Relaxed structures: P-3m1 La2O3(01-11) on Pna21 MgSiN2(010)

3 cells of La2O3(01-11) on 3 of MgSiN2(010), with [1-213] along [101]; the film is strained by +0.2% and −4.5% in the plane and +4.3% along its normal. The learned potential PET-MAD placed the film on the substrate, for up to three pairs of terminations. DFT then relaxed up to 6 Å on each side of the interface, with the rest of the substrate held and the rest of the film rigid, and the same atoms of each slab alone.

The interface (42 La, 36 Mg, 72 N, 63 O and 36 Si atoms), relaxed in r2SCAN+rVV10:
249
Lattice="4.9739 5.2609 0 -9.9478 5.2609 0 0 0 53.76" pbc="T T F"
N -2.08 2.103 6.921
N -7.054 7.364 6.921
N -2.08 7.364 6.921
Mg -0.058 2.171 7.078
Mg -5.032 7.432 7.078
Mg -0.058 7.432 7.078
N -9.226 5.533 7.317
N -4.252 5.533 7.317
N 0.722 5.533 7.317
Si -7.601 5.908 7.414
Si -2.627 5.908 7.414
Si 2.347 5.908 7.414
N -6.746 4.99 8.545
N -1.772 4.99 8.545
N 3.202 4.99 8.545
Mg -2.499 3.116 8.655
Mg 2.475 3.116 8.655
Si -5.016 4.886 8.717
Si -0.042 4.886 8.717
Mg -2.499 8.377 8.655
Si -5.016 10.147 8.717
N -4.597 3.203 8.899
N 0.377 3.203 8.899
N -4.597 8.464 8.899
N 0.383 0.575 10.137
N -4.591 5.836 10.137
N 0.383 5.836 10.137
Si -0.068 2.266 10.315
Si -5.042 7.527 10.315
Si -0.068 7.527 10.315
Mg -7.457 5.713 10.38
Mg -2.483 5.713 10.38
Mg 2.491 5.713 10.38
N -1.794 2.385 10.509
N -6.768 7.646 10.509
N -1.795 7.646 10.509
N -4.277 2.888 11.742
N 0.696 2.888 11.742
N -4.277 8.149 11.742
Si -2.552 3 11.937
Si 2.422 3 11.937
Mg -4.976 4.82 11.92
Mg -0.003 4.82 11.92
Si -2.552 8.261 11.937
Mg -4.976 10.081 11.92
N -7.078 4.688 12.13
N -2.104 4.688 12.13
N 2.87 4.688 12.13
N -2.104 2.057 13.35
N -7.078 7.318 13.35
N -2.104 7.318 13.35
Si -7.525 5.631 13.543
Si -2.552 5.631 13.543
Si 2.422 5.631 13.543
Mg -0.003 2.189 13.559
Mg -4.976 7.45 13.559
Mg -0.003 7.45 13.559
N -9.254 5.518 13.735
N -4.28 5.518 13.735
N 0.694 5.518 13.735
N -6.767 5.004 14.968
N -1.793 5.004 14.968
N 3.181 5.004 14.968
Mg -2.489 3.072 15.143
Mg 2.484 3.072 15.143
Mg -2.489 8.332 15.143
Si -5.038 4.891 15.16
Si -0.065 4.891 15.16
Si -5.038 10.152 15.16
N -4.591 3.204 15.353
N 0.383 3.204 15.353
N -4.591 8.464 15.353
N 0.383 0.573 16.573
N -4.591 5.834 16.573
N 0.383 5.834 16.573
Si -0.065 2.261 16.765
Mg -7.463 5.702 16.782
Mg -2.489 5.702 16.782
Mg 2.485 5.702 16.782
Si -5.038 7.521 16.765
Si -0.065 7.521 16.765
N -1.793 2.373 16.958
N -6.767 7.634 16.958
N -1.793 7.634 16.958
N -4.28 2.888 18.19
N 0.694 2.888 18.19
N -4.28 8.148 18.19
Si -2.552 3 18.383
Si 2.422 3 18.383
Mg -4.976 4.82 18.366
Mg -0.003 4.82 18.366
Si -2.552 8.261 18.383
Mg -4.976 10.081 18.366
N -7.078 4.688 18.575
N -2.104 4.688 18.575
N 2.87 4.688 18.575
N -2.104 2.057 19.795
N -7.078 7.318 19.795
N -2.104 7.318 19.795
Mg -0.002 2.184 20.004
Si -7.528 5.631 19.991
Si -2.556 5.624 19.982
Si 2.428 5.632 19.997
Mg -4.976 7.454 20.017
Mg 0.008 7.454 20.025
N -9.255 5.515 20.184
N -4.286 5.513 20.188
N 0.698 5.519 20.182
N -6.775 5.008 21.419
N -1.799 4.979 21.382
N 3.19 5.031 21.44
Mg -2.493 8.341 21.541
Mg -2.487 3.068 21.594
Mg 2.504 3.089 21.566
Si -5.05 4.904 21.625
Si -0.076 4.871 21.593
Si -5.022 10.192 21.641
N 0.408 3.198 21.781
N -4.601 8.49 21.828
N -4.592 3.213 21.859
N 0.464 0.622 23.032
N 0.329 5.775 23.013
N -4.637 5.882 23.016
Si -0.04 2.29 23.214
Mg -2.56 5.68 23.169
Mg 2.417 5.784 23.244
Si -0.059 7.45 23.243
Mg -7.377 5.752 23.279
Si -5.021 7.559 23.259
N -1.755 2.358 23.383
N -1.813 7.542 23.35
N -6.757 7.669 23.476
Si -2.625 8.529 24.44
Si 2.329 3.39 24.545
N 0.693 3.032 24.634
N -4.27 2.599 24.722
N -4.264 8.247 24.668
Si -2.567 2.999 24.767
Mg -4.715 4.675 24.802
N -6.834 4.625 24.923
N -2.408 4.691 24.876
Mg -0.308 4.929 24.938
Mg -4.942 10.268 24.881
N 2.925 4.845 25.009
O -1.917 2.413 26.2
O -8.982 5.671 26.502
O -4.859 4.701 26.783
O -0.192 5.163 26.968
La -6.601 6.114 27.129
La 0.264 2.472 27.295
La 2.17 5.694 27.328
La -0.881 7.834 27.33
La -2.713 4.64 27.416
O 2.699 3.189 27.553
O -3.087 7 27.848
La -4.478 9.08 27.915
O -3.877 2.385 28.412
O -7.23 4.306 28.383
O -0.816 0.595 28.528
O -5.907 6.594 29.466
O 0.574 2.984 29.568
O -2.547 4.717 29.726
La 2.813 3.139 30.358
La -3.676 6.66 30.395
O -4.476 9.15 30.404
La -0.37 4.952 30.505
La -6.903 4.636 30.718
La -0.393 1.075 30.792
La -3.634 2.838 30.768
O 2.069 5.607 30.802
O -1.166 7.436 30.762
O -4.745 4.787 31.545
O -8.079 6.508 31.527
O -1.421 2.999 31.609
O 3.129 3.552 32.717
O -0.187 5.306 32.717
O -3.502 7.06 32.717
La 2.03 5.469 33.507
La -1.286 7.223 33.507
La -4.602 8.976 33.507
O -0.414 0.936 33.701
O -3.73 2.689 33.701
O -7.046 4.443 33.701
La -1.199 3.417 33.884
La -4.515 5.17 33.884
La -7.831 6.924 33.884
O 1.016 3.577 34.679
O -2.299 5.331 34.679
O -5.615 7.085 34.679
O 2.261 5.891 35.81
O -1.055 7.645 35.81
O -4.371 9.399 35.81
La -0.496 0.793 36.601
La -3.812 2.547 36.601
La -7.128 4.301 36.601
O -1.282 3.274 36.794
O -4.598 5.028 36.794
O -7.914 6.782 36.794
La 1.249 4.002 36.977
La -2.067 5.756 36.977
La -5.383 7.509 36.977
O 3.464 4.162 37.773
O 0.149 5.916 37.773
O -3.168 7.67 37.773
O -0.265 1.216 38.903
O -3.581 2.969 38.903
O -6.897 4.723 38.903
La -1.364 3.132 39.694
La -4.68 4.886 39.694
La -7.996 6.639 39.694
O 1.166 3.86 39.887
O -2.15 5.613 39.887
O -5.466 7.367 39.887
La 3.697 4.587 40.07
La 0.381 6.341 40.07
La -2.935 8.095 40.07
O 2.596 6.501 40.866
O -0.72 8.255 40.866
O -4.036 10.009 40.866
O -1.128 3.538 41.979
O -4.444 5.292 41.979
O -7.76 7.045 41.979
La 1.077 3.696 42.735
La -2.239 5.449 42.735
La -5.555 7.203 42.735
O 3.609 4.415 43.085
O 0.293 6.169 43.085
O -3.023 7.923 43.085
La -2.142 1.647 43.205
La -5.457 3.4 43.205
La -8.773 5.154 43.205
O 0.083 1.839 43.924
O -3.233 3.592 43.924
O -6.549 5.346 43.924
O 1.298 4.053 45.005
O -2.018 5.807 45.005
O -5.334 7.56 45.005
La 3.492 4.195 45.742
La 0.176 5.949 45.742
La -3.14 7.703 45.742
O -2.307 1.356 45.832
O -5.623 3.11 45.832
O -8.938 4.864 45.832
La 0.319 2.218 46.228
La -2.997 3.971 46.228
La -6.313 5.725 46.228
O -0.786 4.141 46.901
O -4.102 5.894 46.901
O -7.418 7.648 46.901

The strained slab of P-3m1 La2O3(01-11) alone (42 La and 63 O atoms), relaxed in r2SCAN+rVV10:
105
Lattice="4.9739 5.2609 0 -9.9478 5.2609 0 0 0 33.6" pbc="T T F"
O -5.13 4.088 6.65
O -1.815 2.334 6.652
O -8.445 5.842 6.653
La 0.386 2.489 7.349
La -2.93 4.242 7.348
La -6.245 5.997 7.349
O 3.022 3.356 7.728
O -0.295 5.111 7.725
O -3.611 6.864 7.726
La 2.19 5.773 7.82
La -1.125 7.527 7.815
La -4.441 9.281 7.82
O -0.587 0.656 8.561
O -3.904 2.409 8.56
O -7.217 4.162 8.56
O 0.638 2.892 9.649
O -2.677 4.645 9.648
O -5.993 6.398 9.649
La 2.858 3.073 10.381
La -0.459 4.828 10.382
La -3.773 6.581 10.381
O 2.084 5.573 10.495
O -1.232 7.326 10.498
O -4.547 9.08 10.494
La -0.36 1.03 10.844
La -3.676 2.783 10.844
La -6.991 4.536 10.844
O -1.473 2.936 11.617
O -4.788 4.689 11.617
O -8.105 6.442 11.617
O 3.107 3.503 12.732
O -0.209 5.257 12.732
O -3.525 7.01 12.732
La 2.007 5.42 13.523
La -1.309 7.173 13.523
La -4.625 8.927 13.523
O -0.437 0.886 13.716
O -3.753 2.64 13.716
O -7.069 4.393 13.716
La -1.221 3.368 13.899
La -4.537 5.121 13.899
La -7.853 6.875 13.899
O 0.994 3.528 14.695
O -2.322 5.282 14.695
O -5.638 7.035 14.695
O 2.239 5.842 15.825
O -1.077 7.596 15.825
O -4.393 9.349 15.825
La -0.519 0.744 16.616
La -3.835 2.498 16.616
La -7.151 4.251 16.616
O -1.305 3.225 16.81
O -4.621 4.979 16.81
O -7.937 6.732 16.81
La 1.226 3.953 16.992
La -2.09 5.706 16.992
La -5.405 7.46 16.992
O 3.442 4.113 17.788
O 0.126 5.867 17.788
O -3.19 7.62 17.788
O -0.287 1.166 18.918
O -3.603 2.92 18.918
O -6.919 4.673 18.918
La -1.387 3.083 19.709
La -4.703 4.836 19.709
La -8.019 6.59 19.709
O 1.143 3.81 19.903
O -2.173 5.564 19.903
O -5.489 7.317 19.903
La 3.674 4.538 20.086
La 0.358 6.292 20.086
La -2.958 8.045 20.086
O 2.574 6.452 20.881
O -0.742 8.206 20.881
O -4.058 9.959 20.881
O -1.15 3.489 21.994
O -4.466 5.242 21.994
O -7.782 6.996 21.994
La 1.054 3.646 22.75
La -2.262 5.4 22.75
La -5.578 7.154 22.75
O 3.587 4.366 23.101
O 0.271 6.12 23.101
O -3.045 7.873 23.101
La -2.164 1.597 23.22
La -5.48 3.351 23.22
La -8.796 5.104 23.22
O 0.06 1.789 23.939
O -3.256 3.543 23.939
O -6.572 5.296 23.939
O 1.275 4.004 25.021
O -2.041 5.757 25.021
O -5.356 7.511 25.021
O -2.329 1.307 25.848
O -5.645 3.061 25.848
La 3.469 4.146 25.758
O -8.961 4.814 25.848
La 0.153 5.9 25.758
La -3.163 7.653 25.758
La 0.297 2.168 26.243
La -3.019 3.922 26.243
La -6.335 5.676 26.243
O -0.808 4.091 26.916
O -4.124 5.845 26.916
O -7.44 7.598 26.916

The interface (42 La, 36 Mg, 72 N, 63 O and 36 Si atoms), relaxed in r2SCAN+rVV10:
249
Lattice="4.9739 5.2609 0 -9.9478 5.2609 0 0 0 53.76" pbc="T T F"
N -4.306 2.891 6.902
N 0.668 2.891 6.902
N -4.306 8.152 6.902
Mg -5.025 4.757 7.057
Mg -0.051 4.757 7.057
Mg -5.025 10.018 7.057
N -7.038 4.677 7.323
N -2.064 4.677 7.323
N 2.91 4.677 7.323
Si -2.768 3.144 7.382
Si 2.206 3.144 7.382
Si -2.768 8.405 7.382
N -2.09 2.048 8.506
N -7.064 7.309 8.506
N -2.09 7.309 8.506
Mg -0.035 2.175 8.674
Si -7.532 5.628 8.691
Si -2.558 5.628 8.691
Si 2.416 5.628 8.691
Mg -5.009 7.436 8.674
Mg -0.035 7.436 8.674
N -9.258 5.516 8.877
N -4.284 5.516 8.877
N 0.69 5.516 8.877
N -6.772 5.019 10.13
N -1.798 5.019 10.13
N 3.176 5.019 10.13
Mg -2.49 3.079 10.329
Mg 2.484 3.079 10.329
Si -5.041 4.893 10.309
Si -0.067 4.893 10.309
Mg -2.49 8.339 10.329
Si -5.041 10.154 10.309
N -4.601 3.203 10.503
N 0.373 3.203 10.503
N -4.601 8.464 10.503
N 0.38 0.576 11.722
N -4.593 5.836 11.722
N 0.381 5.836 11.722
Si -0.065 2.261 11.92
Mg -7.463 5.702 11.937
Mg -2.489 5.702 11.937
Mg 2.485 5.702 11.937
Si -5.038 7.521 11.92
Si -0.065 7.521 11.92
N -1.793 2.373 12.112
N -6.767 7.634 12.112
N -1.793 7.634 12.112
N -4.28 2.888 13.345
N 0.694 2.888 13.345
N -4.28 8.148 13.345
Si -2.552 3 13.537
Si 2.422 3 13.537
Mg -4.976 4.82 13.52
Mg -0.003 4.82 13.52
Si -2.552 8.261 13.537
Mg -4.976 10.081 13.52
N -7.078 4.688 13.73
N -2.104 4.688 13.73
N 2.87 4.688 13.73
N -2.104 2.057 14.95
N -7.078 7.318 14.95
N -2.104 7.318 14.95
Si -7.525 5.631 15.142
Si -2.552 5.631 15.142
Si 2.422 5.631 15.142
Mg -0.003 2.189 15.159
Mg -4.976 7.45 15.159
Mg -0.003 7.45 15.159
N -9.254 5.518 15.335
N -4.28 5.518 15.335
N 0.694 5.518 15.335
N -6.767 5.004 16.567
N -1.793 5.004 16.567
N 3.181 5.004 16.567
Mg -2.489 3.072 16.743
Mg 2.484 3.072 16.743
Mg -2.489 8.332 16.743
Si -5.038 4.891 16.76
Si -0.065 4.891 16.76
Si -5.038 10.152 16.76
N -4.591 3.204 16.952
N 0.383 3.204 16.952
N -4.591 8.464 16.952
N 0.383 0.573 18.172
N -4.591 5.834 18.172
N 0.383 5.834 18.172
Si -0.065 2.261 18.365
Mg -7.463 5.702 18.382
Mg -2.489 5.702 18.382
Mg 2.485 5.702 18.382
Si -5.038 7.521 18.365
Si -0.065 7.521 18.365
N -1.793 2.373 18.557
N -6.767 7.634 18.557
N -1.793 7.634 18.557
N -4.28 2.888 19.79
N 0.694 2.888 19.79
N -4.28 8.148 19.79
Si -2.558 3.006 19.977
Si 2.426 3.002 19.983
Mg -4.975 4.807 19.962
Mg 0.006 4.827 19.975
Si -2.545 8.255 19.997
Mg -4.988 10.079 19.961
N -7.064 4.68 20.182
N -2.105 4.692 20.18
N 2.852 4.696 20.167
N -2.144 2.073 21.391
N -7.034 7.319 21.393
N -2.123 7.311 21.427
Mg -0.056 2.198 21.58
Si -7.522 5.635 21.581
Si -2.55 5.611 21.609
Si 2.417 5.644 21.585
Mg -4.914 7.422 21.564
Mg -0.016 7.447 21.638
N -9.245 5.562 21.735
N -4.287 5.44 21.816
N 0.688 5.521 21.808
N -6.807 5.01 23.037
N -1.807 4.99 23.039
N 3.235 4.997 22.955
Mg 2.414 3.158 23.122
Mg -2.601 3.053 23.202
Si -5.096 4.85 23.243
Si -0.07 4.86 23.233
Si -4.993 10.206 23.172
N 0.382 3.188 23.347
N -4.442 8.525 23.323
Mg -2.365 8.294 23.372
N -4.695 3.163 23.589
Si -5.211 7.504 24.394
N 0.399 0.617 24.581
N -4.706 5.916 24.581
Si -0.213 2.26 24.679
N 0.439 5.668 24.676
N -1.887 2.283 24.85
Mg -2.639 5.644 24.818
Mg -7.486 5.969 24.772
Mg 2.67 5.575 24.869
Si -0.148 7.281 24.95
N -6.698 7.93 24.948
N -1.829 7.49 25.248
O 0.279 2.826 26.183
O 0.544 7.521 26.487
O -3.057 4.871 26.575
O -7.246 5.768 26.702
La -5.43 4.441 27.033
O 3.012 5.304 26.958
La -2.192 2.863 27.095
La 0.502 0.545 27.309
La 0.698 4.931 27.26
La -6.404 7.972 27.466
La -2.709 6.931 27.703
O -4.235 8.819 27.778
O -4.894 6.208 28.429
O 1.592 3.12 28.587
O -1.144 5.292 28.636
O -6.39 3.465 29.039
O -2.934 2.227 29.334
O 0.308 0.555 29.634
La 3.076 5.574 30.426
La -0.15 7.242 30.386
La -3.527 9.113 30.355
La -1.919 4.209 30.696
O -6.005 8.376 30.733
La 1.352 2.431 30.789
La -5.188 5.975 30.762
O -2.8 6.632 30.795
O 0.634 4.889 30.948
O -4.159 3.982 31.432
O -7.397 5.699 31.443
O -0.912 2.28 31.507
O 2.919 5.26 32.668
O -0.397 7.013 32.668
O -3.713 8.767 32.668
La 0.703 5.097 33.459
La -2.613 6.85 33.459
La -5.929 8.604 33.459
O 1.489 2.616 33.652
O -1.827 4.369 33.652
O -5.143 6.123 33.652
La -1.043 1.888 33.835
La -4.358 3.642 33.835
La -7.674 5.395 33.835
O -3.258 1.728 34.631
O -6.574 3.481 34.631
O -9.89 5.235 34.631
O 0.471 4.675 35.761
O -2.844 6.428 35.761
O -6.16 8.182 35.761
La 1.571 2.758 36.552
La -1.745 4.511 36.552
La -5.061 6.265 36.552
O -0.959 2.03 36.746
O -4.275 3.784 36.746
O -7.591 5.538 36.746
La 1.484 6.564 36.928
La -1.832 8.317 36.928
La -5.148 10.071 36.928
O 2.584 4.65 37.724
O -0.732 6.403 37.724
O -4.048 8.157 37.724
O 1.339 2.336 38.854
O -1.977 4.089 38.854
O -5.292 5.843 38.854
La -0.877 2.173 39.645
La -4.193 3.926 39.645
La -7.509 5.68 39.645
O 1.567 6.706 39.839
O -1.749 8.46 39.839
O -5.065 10.213 39.839
La 2.352 4.225 40.022
La -0.964 5.978 40.022
La -4.28 7.732 40.022
O 0.136 4.064 40.817
O -3.18 5.818 40.817
O -6.495 7.572 40.817
O -1.113 1.767 41.93
O -4.429 3.521 41.93
O -7.745 5.274 41.93
La 1.656 6.87 42.686
La -1.66 8.624 42.686
La -4.976 10.377 42.686
O 2.439 4.397 43.036
O -0.877 6.15 43.036
O -4.193 7.904 43.036
La -0.1 3.658 43.156
La -3.416 5.412 43.156
La -6.732 7.165 43.156
O 0.992 1.713 43.875
O -2.324 3.466 43.875
O -5.64 5.22 43.875
O 1.435 6.513 44.957
O -1.881 8.266 44.957
O -5.197 10.02 44.957
La 2.557 4.617 45.694
La -0.759 6.37 45.694
La -4.075 8.124 45.694
O 0.066 3.949 45.783
O -3.251 5.702 45.783
O -6.566 7.456 45.783
La 0.755 1.333 46.179
La -2.561 3.087 46.179
La -5.876 4.841 46.179
O -1.455 1.164 46.852
O -4.771 2.918 46.852
O -8.087 4.672 46.852
